Relaxed crystal structures

InSbSe (C2/m), relaxed in r2SCAN+rVV10:
{"group": "C2/m", "cell": {"a": 12.588, "b": 4.071, "c": 7.92, "beta": 113.02}, "sites": [["In", "4i", 0.176, 0, 0.1077], ["Sb", "4i", 0.162, 0, 0.4503], ["Se", "4i", 0.396, 0, 0.1265]]}

CdIn4Sb4Se (Cm), relaxed in r2SCAN+rVV10:
{"group": "Cm", "cell": {"a": 15.095, "b": 4.578, "c": 11.141, "beta": 119.73}, "sites": [["Cd", "2a", 0, 0, 0], ["In", "2a", 0.1952, 0, 0.785], ["In", "2a", 0.4012, 0, 0.5942], ["In", "2a", 0.5922, 0, 0.3808], ["In", "2a", 0.787, 0, 0.1817], ["Sb", "2a", -0.0016, 0, 0.7484], ["Sb", "2a", 0.1952, 0, 0.5306], ["Sb", "2a", 0.3898, 0, 0.3335], ["Sb", "2a", 0.7969, 0, 0.9381], ["Se", "2a", 0.5961, 0, 0.1424]]}
